Relaxed point defects in Mg2GeO4 (Pnma)

Each is one defect in a periodic cell, named by the atoms that it adds and removes. Nearby atoms may have rearranged, and its site needn't be the most stable one. Unless it was free, the lattice is the bulk crystal's, which may come from another functional.

Ga in place of one Ge atom (GaGe15Mg32O64, charge +1), loosely relaxed in r2SCAN:
112
Lattice="0 -6.0233 -9.8262 0 6.0233 -9.8262 10.2929 -6.0233 0" pbc="T T T"
Ge 0.946 -1.532 -17.525
Mg 5.156 -3.013 -17.208
Ge 9.339 -4.485 -16.888
O 6.07 -1.453 -16.204
O 3.287 -0.086 -16.072
O 0.669 1.526 -16.072
O 8.616 -5.877 -16.046
O 8.622 -3.095 -16.033
O 5.804 -4.52 -15.89
O 3.447 -3.201 -15.929
O 0.873 -1.537 -15.775
Ge 4.213 -4.551 -15.061
Mg 2.743 -1.695 -14.879
Mg 10.291 -6.01 -14.756
Mg 7.465 -4.513 -14.713
Ge 6.123 -1.45 -14.458
O 9.349 -4.502 -13.732
O 4.464 -1.299 -13.736
O 6.833 -6.138 -13.611
O 6.766 -2.869 -13.608
O 1.704 -2.866 -13.461
O 1.745 -0.064 -13.481
O 9.691 -7.482 -13.4
O 4.196 -4.486 -13.313
O 4.172 1.493 -13.094
Ge 1.015 -1.458 -12.602
Mg 7.974 -7.516 -12.256
Mg 5.165 -6.005 -12.289
Mg 2.298 -4.487 -12.314
Mg 5.141 -2.994 -12.289
Mg 7.982 -1.492 -12.257
Mg 5.191 0.052 -12.195
Mg 2.32 1.569 -12.227
Ge 9.307 -4.521 -11.982
O 6.09 -7.514 -11.273
O 6.097 -1.494 -11.295
O 0.614 1.504 -11.153
O 8.598 -9.126 -11.117
O 8.583 -5.904 -11.123
O 0.627 -4.505 -11.147
O 8.584 -3.122 -11.15
O 8.589 0.126 -11.129
O 3.437 -5.895 -11.004
O 5.768 -4.495 -10.976
O 3.445 -3.103 -11.01
O 0.974 -1.489 -10.851
O 3.461 0.109 -10.909
O 5.789 1.546 -10.896
O 3.426 2.91 -10.941
O 0.915 4.51 -10.842
Ge 4.16 -4.503 -10.167
Ge 4.171 1.526 -10.102
Mg 2.816 -7.524 -9.872
Mg 7.457 -4.53 -9.817
Mg 0.019 -2.999 -9.831
Mg 10.264 -3.019 -9.83
Mg 2.856 -1.494 -9.842
Mg 0.011 0.003 -9.819
Mg 10.261 -0.007 -9.832
Mg 7.469 1.548 -9.769
Ge 6.117 -7.515 -9.524
Ge 6.162 -1.482 -9.545
O 9.366 -10.521 -8.809
O 9.335 -4.528 -8.811
O 6.863 -8.882 -8.651
O 4.502 -7.553 -8.722
O 6.796 -6.103 -8.669
O 6.885 -2.889 -8.716
O 4.559 -1.52 -8.709
O 6.872 -0.104 -8.675
O 1.66 -6.182 -8.588
O 9.691 -7.533 -8.482
O 1.757 -2.902 -8.469
O 9.636 -1.519 -8.513
O 1.713 -0.116 -8.516
O 1.674 3.102 -8.529
O 4.174 -4.501 -8.414
O 4.209 1.498 -8.355
Ge 1.002 -1.503 -7.661
Mg 2.295 -4.663 -7.487
Mg 5.261 -3.025 -7.504
Mg 7.97 -7.512 -7.351
Mg 5.004 -6.059 -7.414
Mg 5.172 -0.009 -7.388
Mg 2.307 1.501 -7.406
Mg 7.995 -1.473 -7.329
Ge 9.291 -4.513 -7.063
O 6.119 -1.514 -6.377
O 8.542 -5.889 -6.204
O 8.544 -3.135 -6.206
O 0.6 1.499 -6.233
O 3.487 0.065 -6.054
O 5.537 -4.496 -6.025
O 4.295 -3.569 -5.864
O 1.018 -1.509 -5.905
Mg 10.256 -6.014 -4.915
Mg 0.015 -3.003 -4.91
Mg 10.241 -3 -4.898
Ga 3.861 -5.183 -4.847
Mg 7.457 -4.468 -4.829
Mg 2.793 -1.315 -4.775
Ge 6.091 -1.513 -4.624
O 9.333 -4.499 -3.885
O 6.854 -6.103 -3.764
O 6.825 -2.883 -3.756
O 4.503 -1.463 -3.771
O 9.647 -7.526 -3.607
O 1.724 -2.848 -3.618
O 1.652 -0.075 -3.586
Ge 0.938 -1.491 -2.754
Mg 5.125 -2.998 -2.457
Ge 9.312 -4.496 -2.135

Ga in place of one Ge atom (GaGe15Mg32O64, charge +3, atomic moments summing to 1.7 μB), loosely relaxed in r2SCAN:
112
Lattice="0 -6.0233 -9.8262 0 6.0233 -9.8262 10.2929 -6.0233 0" pbc="T T T"
Ge 0.931 -1.546 -17.542
Mg 5.194 -3.052 -17.235
Ge 9.302 -4.477 -16.887
O 6.026 -1.449 -16.213
O 8.591 -5.886 -16.051
O 0.632 1.528 -16.067
O 3.49 -3.289 -16.001
O 8.586 -3.089 -16.028
O 3.295 0.061 -16.029
O 5.831 -4.558 -15.914
O 0.896 -1.53 -15.781
Ge 4.252 -4.616 -15.08
Mg 2.68 -1.961 -14.971
Mg 10.235 -5.997 -14.785
Mg 7.462 -4.495 -14.717
Ge 6.088 -1.433 -14.478
Ga 3.436 0.354 -14.277
O 4.373 -1.289 -13.779
O 9.336 -4.489 -13.729
O 6.825 -6.125 -13.609
O 6.706 -2.845 -13.62
O 1.706 -2.858 -13.462
O 1.755 0 -13.453
O 9.715 -7.442 -13.409
O 4.196 -4.488 -13.332
O 4.166 1.511 -13.128
Ge 1.016 -1.463 -12.599
Mg 5.155 -5.993 -12.271
Mg 2.304 -4.492 -12.291
Mg 5.149 -3.02 -12.257
Mg 7.99 -1.501 -12.26
Mg 7.983 -7.503 -12.237
Mg 5.349 0.117 -12.17
Mg 2.242 1.746 -12.134
Ge 9.275 -4.514 -11.979
O 6.093 -7.489 -11.271
O 6.106 -1.484 -11.316
O 8.555 -3.114 -11.153
O 8.62 -9.102 -11.12
O 8.571 -5.901 -11.117
O 0.638 -4.495 -11.13
O 8.576 0.138 -11.142
O 0.581 1.516 -11.139
O 3.433 -5.878 -10.979
O 3.445 -3.097 -11.008
O 3.5 0.174 -11.019
O 3.442 2.947 -10.963
O 5.756 -4.487 -10.941
O 0.994 -1.462 -10.861
O 5.819 1.605 -10.918
O 0.899 4.513 -10.844
Ge 4.148 -4.487 -10.133
Ge 4.203 1.569 -10.128
Mg 2.798 -7.502 -9.869
Mg 2.856 -1.482 -9.865
Mg 10.286 -6.011 -9.815
Mg 7.455 -4.533 -9.806
Mg 0.025 -2.988 -9.819
Mg 10.227 -3.01 -9.832
Mg 10.253 0.001 -9.829
Mg 7.497 1.574 -9.765
Ge 6.189 -1.465 -9.567
Ge 6.117 -7.498 -9.522
O 9.368 -10.515 -8.806
O 9.322 -4.524 -8.808
O 4.567 -1.514 -8.76
O 6.869 -8.868 -8.659
O 4.49 -7.572 -8.731
O 6.767 -6.086 -8.651
O 6.899 -2.87 -8.727
O 6.873 -0.088 -8.684
O 1.664 -6.192 -8.58
O 1.733 -0.121 -8.55
O 9.696 -7.519 -8.484
O 1.763 -2.897 -8.471
O 9.622 -1.514 -8.514
O 1.667 3.094 -8.545
O 4.156 -4.473 -8.357
O 4.219 1.475 -8.396
Ge 1.008 -1.492 -7.67
Mg 5.278 -3.005 -7.574
Mg 2.214 -4.656 -7.503
Mg 7.976 -7.496 -7.353
Mg 4.961 -6.099 -7.437
Mg 5.173 -0.027 -7.415
Mg 2.309 1.484 -7.447
Mg 7.985 -1.478 -7.339
Ge 9.299 -4.509 -7.064
O 6.056 -1.571 -6.377
O 8.561 -5.883 -6.19
O 8.547 -3.13 -6.2
O 0.614 1.524 -6.242
O 5.844 -4.496 -6.132
O 3.504 0.019 -6.073
O 1.017 -1.496 -5.913
O 4.736 -3.962 -5.596
Mg 10.283 -9.005 -4.922
Mg 10.274 -5.997 -4.931
Mg 10.211 -2.986 -4.908
Mg 7.571 -4.485 -4.788
Mg 2.757 -1.273 -4.757
Ge 6.112 -1.501 -4.622
O 9.37 -4.486 -3.87
O 6.797 -6.077 -3.786
O 6.835 -2.89 -3.765
O 4.5 -1.506 -3.802
O 9.626 -7.502 -3.623
O 1.709 -2.813 -3.61
O 1.643 -0.05 -3.582
Ge 0.902 -1.455 -2.754
Mg 5.157 -2.946 -2.447
Ge 9.33 -4.485 -2.118

Ga in place of one Ge atom (GaGe15Mg32O64, atomic moments summing to 0.9 μB), relaxed in r2SCAN:
112
Lattice="0 -6.0233 -9.8262 0 6.0233 -9.8262 10.2929 -6.0233 0" pbc="T T T"
Ge 0.979 -1.506 -17.505
Mg 5.144 -3.009 -17.195
Ge 9.329 -4.519 -16.887
O 6.091 -1.504 -16.181
O 0.644 1.504 -16.059
O 8.605 -5.909 -16.04
O 8.606 -3.128 -16.04
O 3.444 0.075 -15.953
O 5.777 -4.519 -15.869
O 3.446 -3.13 -15.897
O 0.942 -1.506 -15.755
Ge 4.171 -4.519 -15.049
Mg 2.846 -1.508 -14.785
Mg 7.459 -4.519 -14.706
Mg 0.003 -0.002 -14.734
Mg 0.003 3.009 -14.734
Ge 6.124 -1.504 -14.431
O 9.349 -4.52 -13.723
O 6.85 -6.142 -13.583
O 6.848 -2.897 -13.584
O 4.519 -1.507 -13.612
O 9.668 -7.53 -13.413
O 1.694 -2.904 -13.445
O 1.704 -0.118 -13.447
O 4.203 -4.52 -13.301
Ge 0.984 -1.508 -12.594
Mg 7.98 -7.531 -12.25
Mg 5.148 -6.028 -12.288
Mg 2.31 -4.52 -12.324
Mg 5.148 -3.011 -12.289
Mg 5.135 0.007 -12.275
Mg 2.331 1.504 -12.31
Mg 7.981 -1.507 -12.25
Ge 9.32 -4.519 -11.973
O 6.092 -7.534 -11.271
O 6.093 -1.505 -11.27
O 0.625 -4.52 -11.156
O 0.633 1.504 -11.153
O 8.594 -9.15 -11.123
O 8.596 -5.911 -11.126
O 8.598 -3.127 -11.126
O 8.593 0.112 -11.123
O 3.444 -5.912 -10.997
O 5.776 -4.52 -10.968
O 3.446 -3.125 -10.997
O 3.441 0.107 -10.955
O 3.443 2.902 -10.956
O 5.778 1.503 -10.927
O 0.947 -1.509 -10.844
O 0.947 4.517 -10.844
Ge 4.167 -4.519 -10.154
Ge 4.166 1.504 -10.123
Mg 2.839 -7.528 -9.86
Mg 2.839 -1.51 -9.86
Mg 7.456 -4.519 -9.797
Mg 0 -3.013 -9.831
Mg 0.005 -0.002 -9.828
Mg 7.458 1.505 -9.782
Mg 0.005 3.01 -9.828
Ge 6.127 -7.533 -9.521
Ge 6.128 -1.504 -9.52
O 9.355 -10.542 -8.81
O 9.348 -4.519 -8.812
O 6.851 -8.919 -8.662
O 4.523 -7.531 -8.7
O 6.855 -6.142 -8.675
O 6.853 -2.896 -8.675
O 4.523 -1.505 -8.7
O 6.852 -0.118 -8.662
O 9.667 -7.532 -8.501
O 1.7 -6.139 -8.53
O 1.699 -2.899 -8.53
O 9.667 -1.506 -8.501
O 1.699 -0.115 -8.523
O 1.697 3.123 -8.522
O 4.201 -4.519 -8.409
O 4.201 1.505 -8.372
Ge 0.979 -1.508 -7.679
Mg 5.132 -6.02 -7.378
Mg 2.344 -4.519 -7.406
Mg 5.132 -3.017 -7.377
Mg 5.144 -0.004 -7.37
Mg 2.313 1.504 -7.399
Mg 7.977 -7.535 -7.343
Mg 7.977 -1.503 -7.342
Ge 9.308 -4.519 -7.064
O 6.091 -1.509 -6.355
O 8.579 -5.908 -6.214
O 8.58 -3.13 -6.215
O 0.617 1.504 -6.237
O 5.76 -4.519 -6.105
O 3.445 -3.091 -6.126
O 3.444 0.116 -6.072
O 0.942 -1.509 -5.929
Ga 4.108 -4.521 -5.154
Mg 2.846 -1.507 -4.959
Mg 10.29 -6.025 -4.909
Mg 7.433 -4.519 -4.868
Mg 10.289 -3.014 -4.909
Ge 6.124 -1.51 -4.604
O 9.34 -4.52 -3.899
O 6.846 -6.137 -3.757
O 6.845 -2.901 -3.757
O 4.519 -1.507 -3.786
O 9.669 -7.531 -3.586
O 1.703 -2.898 -3.62
O 1.696 -0.113 -3.619
O 4.196 -4.52 -3.386
Ge 0.984 -1.507 -2.767
Mg 5.135 -3.024 -2.45
Ge 9.31 -4.52 -2.148
Mg 0 -0.002 -0.005

Ga in place of one Ge atom (GaGe15Mg32O64, charge +2, atomic moments summing to 0.9 μB), loosely relaxed in r2SCAN:
112
Lattice="0 -6.0233 -9.8262 0 6.0233 -9.8262 10.2929 -6.0233 0" pbc="T T T"
Ge 0.922 -1.542 -17.543
Mg 5.183 -3.054 -17.223
Ge 9.323 -4.478 -16.896
O 6.054 -1.488 -16.21
O 8.606 -5.877 -16.055
O 3.242 -0.121 -16.078
O 0.653 1.523 -16.069
O 3.475 -3.287 -15.981
O 8.611 -3.093 -16.033
O 5.825 -4.56 -15.9
O 0.853 -1.543 -15.788
Ge 4.243 -4.608 -15.066
Mg 2.701 -1.867 -15.004
Mg 10.255 -6.002 -14.78
Mg 7.463 -4.496 -14.714
Ge 6.098 -1.431 -14.474
Ga 3.521 0.502 -14.428
O 4.402 -1.24 -13.784
O 9.341 -4.492 -13.734
O 6.837 -6.124 -13.602
O 6.717 -2.847 -13.609
O 1.728 -2.841 -13.478
O 1.786 0.011 -13.501
O 9.732 -7.44 -13.398
O 4.199 -4.482 -13.318
O 4.161 1.538 -13.131
Ge 1.056 -1.432 -12.618
Mg 5.16 -5.993 -12.263
Mg 2.307 -4.479 -12.3
Mg 5.145 -3.009 -12.257
Mg 7.979 -1.494 -12.259
Mg 7.987 -7.506 -12.244
Mg 5.276 0.101 -12.192
Mg 2.286 1.696 -12.162
Ge 9.288 -4.519 -11.984
O 6.095 -7.495 -11.266
O 6.094 -1.486 -11.301
O 8.567 -3.118 -11.157
O 0.597 1.513 -11.152
O 8.614 -9.11 -11.122
O 8.579 -5.902 -11.118
O 0.631 -4.498 -11.15
O 8.58 0.138 -11.142
O 3.434 -5.876 -10.972
O 3.446 -3.098 -10.997
O 3.489 0.145 -10.971
O 5.757 -4.486 -10.935
O 1.005 -1.465 -10.874
O 5.807 1.584 -10.917
O 3.44 2.932 -10.942
O 0.905 4.509 -10.847
Ge 4.149 -4.486 -10.121
Ge 4.195 1.543 -10.116
Mg 2.808 -7.513 -9.866
Mg 2.868 -1.476 -9.851
Mg 7.458 -4.54 -9.802
Mg 0.031 -2.991 -9.837
Mg 10.24 -3.015 -9.836
Mg 0.009 0.005 -9.823
Mg 10.249 -0.003 -9.841
Mg 7.48 1.557 -9.77
Ge 6.113 -7.506 -9.516
Ge 6.168 -1.492 -9.549
O 9.366 -10.516 -8.816
O 9.334 -4.53 -8.813
O 6.866 -8.88 -8.658
O 4.495 -7.568 -8.718
O 6.903 -2.887 -8.712
O 4.564 -1.547 -8.714
O 6.864 -0.105 -8.685
O 1.641 -6.194 -8.604
O 6.784 -6.101 -8.648
O 9.699 -7.526 -8.491
O 1.755 -2.913 -8.471
O 9.617 -1.52 -8.528
O 1.729 -0.129 -8.535
O 1.667 3.097 -8.537
O 4.219 1.47 -8.378
O 4.156 -4.484 -8.349
Ge 1.008 -1.506 -7.667
Mg 2.241 -4.694 -7.503
Mg 5.306 -3.043 -7.49
Mg 7.974 -7.505 -7.354
Mg 4.967 -6.1 -7.381
Mg 5.173 -0.035 -7.401
Mg 2.31 1.484 -7.431
Mg 7.99 -1.477 -7.333
Ge 9.299 -4.51 -7.067
O 6.092 -1.55 -6.367
O 8.554 -5.886 -6.203
O 8.55 -3.132 -6.208
O 0.61 1.508 -6.241
O 5.687 -4.555 -6.085
O 3.508 0.016 -6.058
O 1.021 -1.506 -5.91
O 4.539 -3.874 -5.579
Mg 10.261 -6.003 -4.928
Mg 0.003 -2.99 -4.917
Mg 10.215 -2.99 -4.903
Mg 7.495 -4.47 -4.833
Mg 2.773 -1.294 -4.749
Ge 6.105 -1.5 -4.612
O 9.343 -4.488 -3.887
O 6.821 -6.086 -3.772
O 6.84 -2.877 -3.755
O 4.506 -1.465 -3.772
O 9.632 -7.51 -3.619
O 1.717 -2.82 -3.613
O 1.643 -0.051 -3.582
Ge 0.913 -1.461 -2.756
Mg 5.147 -2.962 -2.45
Ge 9.318 -4.486 -2.137

Ga in place of one Ge atom (GaGe39Mg80O160, charge -1), relaxed in r2SCAN:
280
Lattice="-10.2929 -6.0233 9.8262 10.2929 -6.0233 9.8262 0 6.0233 14.7394" pbc="T T T"
Mg -2.306 -1.505 2.492
O 0.924 -1.511 3.893
Mg 2.851 -1.455 4.837
Mg 0.002 -3.011 4.913
Mg 0.006 0.002 4.912
O -3.447 -2.898 6.069
O 1.698 -2.903 6.208
O -0.631 -1.51 6.242
O 1.686 -0.114 6.211
Ge 0.982 -1.51 7.054
Mg -5.144 -3.013 7.37
Mg 5.142 -3.005 7.365
Mg -2.309 -1.504 7.409
Ge -0.978 -4.516 7.683
Ge -0.964 1.507 7.68
O -4.198 -1.505 8.386
O 0.629 -4.52 8.501
O -1.7 -3.126 8.53
O -1.691 0.116 8.527
O 0.641 1.507 8.497
O -4.514 -4.517 8.683
O 5.774 -4.518 8.695
O 3.444 -3.128 8.672
O 3.442 0.104 8.703
O 0.945 -1.511 8.808
Ge -6.124 -4.517 9.505
Ge 4.169 -4.519 9.515
Mg -0.005 -6.023 9.828
Mg -0.004 -3.01 9.826
Mg 2.833 -1.506 9.798
Mg 0.008 0.001 9.823
Mg 0.009 3.012 9.822
Mg -2.844 -4.518 9.873
Mg 7.457 -4.514 9.862
Ge -4.17 -1.51 10.141
O -0.942 -4.517 10.846
O -0.94 1.509 10.845
O -5.774 -1.501 10.949
O -3.439 -6.141 10.984
O 6.842 -6.137 10.983
O -3.439 -2.893 10.983
O 6.84 -2.898 10.984
O 4.516 -1.508 10.968
O -3.447 -0.111 10.981
O -8.607 -6.124 11.107
O 1.698 -6.138 11.124
O 1.697 -2.897 11.127
O 1.694 -0.114 11.133
O -6.082 -4.516 11.239
O -0.63 -1.503 11.151
O 4.2 -4.519 11.266
Ge 0.971 -1.507 11.976
Mg 2.309 -4.518 12.249
Mg -2.322 -7.522 12.321
Mg -5.164 -5.995 12.33
Mg 5.147 -6.024 12.282
Mg -7.923 -4.517 12.306
Mg -5.162 -3.039 12.329
Mg 5.148 -3.011 12.283
Mg -2.32 -1.51 12.319
Mg -5.153 -0.012 12.283
Mg 5.144 0.002 12.288
Mg 2.314 1.508 12.251
Ge -0.979 -4.516 12.598
Ge 9.316 -4.516 12.593
Ge -0.974 1.508 12.595
O -4.19 -7.544 13.302
O 6.092 -7.529 13.299
O -4.188 -1.489 13.299
O 6.091 -1.506 13.306
O -1.681 -5.917 13.441
O 8.587 -5.908 13.441
O -9.673 -4.517 13.414
O 0.633 -4.518 13.416
O -1.681 -3.115 13.441
O 8.587 -3.126 13.441
O -1.693 0.115 13.44
O 0.631 1.51 13.419
O -1.697 2.9 13.443
O -6.863 -5.946 13.515
O -6.862 -3.086 13.513
O 3.448 -5.911 13.58
O -4.471 -4.517 13.563
O 5.775 -4.519 13.609
O 3.448 -3.125 13.583
O 3.446 0.115 13.589
O 0.947 -7.53 13.722
O 0.946 -1.505 13.726
O 0.941 4.52 13.721
Ge 4.169 -4.519 14.428
Ge 4.167 1.51 14.433
Ga -6.131 -4.516 14.453
Mg -0.002 -9.034 14.738
Mg 2.833 -7.531 14.704
Mg -0.007 -6.022 14.74
Mg -2.878 -4.518 14.749
Mg -0.007 -3.013 14.741
Mg -7.441 -1.555 14.661
Mg 2.833 -1.504 14.707
Mg -0.001 0.001 14.741
Mg 0.002 3.018 14.748
Mg 7.464 -4.517 14.772
Mg -2.838 1.496 14.773
Ge -4.177 -7.519 15.05
Ge 6.126 -7.528 15.049
Ge -4.175 -1.516 15.047
Ge 6.123 -1.504 15.055
O -0.951 -4.518 15.758
O 9.344 -4.516 15.757
O -0.947 1.506 15.758
O -3.453 -8.92 15.899
O -5.778 -7.539 15.873
O 4.518 -7.528 15.867
O -3.434 -6.147 15.909
O 6.845 -6.136 15.897
O -3.434 -2.888 15.906
O 6.843 -2.899 15.9
O -5.777 -1.496 15.87
O 4.516 -1.506 15.875
O -3.451 -0.115 15.897
O -3.447 3.125 15.896
O 1.698 -8.922 16.033
O 1.699 -6.139 16.035
O -8.605 -2.899 16.035
O 1.698 -2.898 16.039
O 1.699 -0.112 16.041
O 1.698 3.133 16.041
O -0.629 -7.532 16.066
O -0.629 -1.504 16.068
O -0.629 4.521 16.067
O 4.2 -4.519 16.178
O 4.199 1.506 16.183
O -6.095 -4.518 16.254
Ge 0.977 -7.531 16.884
Ge 0.976 -1.505 16.887
Ge 0.986 4.536 16.886
Mg -7.944 -4.518 17.137
Mg -2.323 -7.524 17.225
Mg -5.163 -6.003 17.187
Mg 5.148 -6.027 17.197
Mg 2.308 -4.52 17.162
Mg -5.162 -3.032 17.185
Mg 5.146 -3.013 17.198
Mg -2.323 -1.511 17.224
Mg 7.986 -1.507 17.232
Mg -5.149 -0.008 17.189
Mg 5.144 0.004 17.201
Mg 2.31 1.514 17.165
Ge -0.982 -10.538 17.505
Ge -0.987 -4.52 17.506
Ge -0.98 1.504 17.508
O -4.209 -7.524 18.218
O -4.208 -1.511 18.215
O 6.092 -1.507 18.215
O 0.626 -10.539 18.319
O 0.625 -4.52 18.324
O 0.626 1.5 18.328
O -1.703 -9.146 18.353
O -1.7 -5.911 18.361
O -1.699 -3.125 18.359
O 8.6 -3.126 18.355
O -1.701 0.11 18.354
O -1.705 2.894 18.356
O 3.449 -9.146 18.478
O 3.446 -5.91 18.49
O 5.775 -4.518 18.519
O -6.85 -3.115 18.528
O 3.447 -3.128 18.494
O -6.849 0.115 18.492
O 3.445 0.109 18.497
O -4.517 1.504 18.517
O 5.77 1.503 18.524
O 3.44 2.891 18.493
O 0.945 -7.53 18.632
O -4.514 -4.518 18.557
O 0.945 -1.508 18.637
Ge 4.169 -4.522 19.341
Ge -6.123 1.505 19.336
Ge 4.163 1.508 19.343
Ge -6.128 -4.517 19.351
Mg 2.837 -7.542 19.622
Mg -0.004 -3.016 19.65
Mg -7.458 -1.504 19.622
Mg 2.833 -1.507 19.619
Mg 0.001 -12.04 19.656
Mg 0 -9.038 19.655
Mg 0.001 -6.028 19.656
Mg -2.838 -4.519 19.697
Mg 7.464 -4.523 19.684
Mg -0.003 -0.002 19.653
Mg -2.836 1.502 19.686
Ge -4.175 -7.525 19.966
Ge -4.172 -1.51 19.963
Ge 6.124 -1.506 19.965
O -0.957 -10.539 20.668
O -0.946 -4.518 20.673
O -0.947 1.504 20.671
O -3.448 -6.141 20.822
O -3.447 -2.895 20.82
O 6.846 -2.899 20.81
O -5.775 -1.501 20.79
O 4.517 -1.508 20.785
O -3.447 -0.115 20.809
O 6.845 -0.113 20.811
O 1.687 -8.934 20.932
O -8.597 -0.112 20.948
O -0.628 -7.531 20.98
O 1.699 -6.144 20.951
O -8.598 -2.897 20.956
O 1.696 -2.902 20.951
O -0.631 -1.509 20.979
O 9.662 -1.505 20.976
O 1.697 -0.117 20.952
O -6.094 -4.516 21.106
O 4.2 -4.517 21.09
O -6.09 1.507 21.083
O 4.199 1.5 21.094
Ge 0.987 -7.547 21.797
Ge -9.319 -1.503 21.799
Ge 0.975 -1.509 21.798
Mg -2.31 -7.53 22.143
Mg 2.311 -4.527 22.076
Mg -5.148 -3.008 22.115
Mg 5.145 -3.016 22.11
Mg -2.318 -1.505 22.146
Mg 7.981 -1.506 22.143
Mg -5.144 0.001 22.109
Mg 5.146 0.001 22.108
Mg 2.311 1.509 22.072
Ge -0.979 -4.518 22.423
O -4.201 -1.504 23.13
O 6.091 -1.506 23.126
O 0.628 -4.514 23.24
O -1.705 -5.906 23.271
O -1.698 -3.124 23.268
O -1.698 0.113 23.267
O 8.59 0.115 23.266
O 3.441 -5.903 23.402
O -4.519 -4.518 23.44
O 5.773 -4.515 23.433
O -6.848 -3.123 23.412
O 3.447 -3.122 23.407
O -6.846 0.114 23.391
O 3.447 0.111 23.409
O 0.925 -7.524 23.544
O 0.944 -1.506 23.548
Ge 4.165 -4.52 24.253
Mg -7.457 -1.491 24.537
Mg 2.833 -1.508 24.532
Mg 0.007 -9.037 24.563
Mg 0.003 -6.025 24.565
Mg -2.837 -4.512 24.604
Mg -0.002 -3.012 24.566
Ge -4.173 -1.499 24.884
Ge 6.123 -1.507 24.876
O -0.946 -4.518 25.583
O -3.449 -6.136 25.728
O -3.451 -2.899 25.725
O -5.776 -1.505 25.694
O 4.517 -1.505 25.697
O -0.63 -7.525 25.893
O 1.699 -6.134 25.859
O 1.697 -2.898 25.863
O -0.63 -1.508 25.89
O 4.2 -4.513 26.003
Ge 0.984 -7.527 26.706
Ge 0.974 -1.506 26.712
Mg 2.312 -4.522 26.983
Mg -5.155 -2.998 27.027
Mg 5.148 -3.014 27.02
Ge -0.978 -4.517 27.333
O -1.702 -5.907 28.182
O 0.629 -4.517 28.152
O -1.695 -3.124 28.18
O 3.45 -3.123 28.317
O 0.945 -7.524 28.458
Mg -0.002 -6.024 29.476
Mg -2.841 -4.507 29.514
O -0.948 -4.517 30.494
Mg 2.316 -4.517 31.901
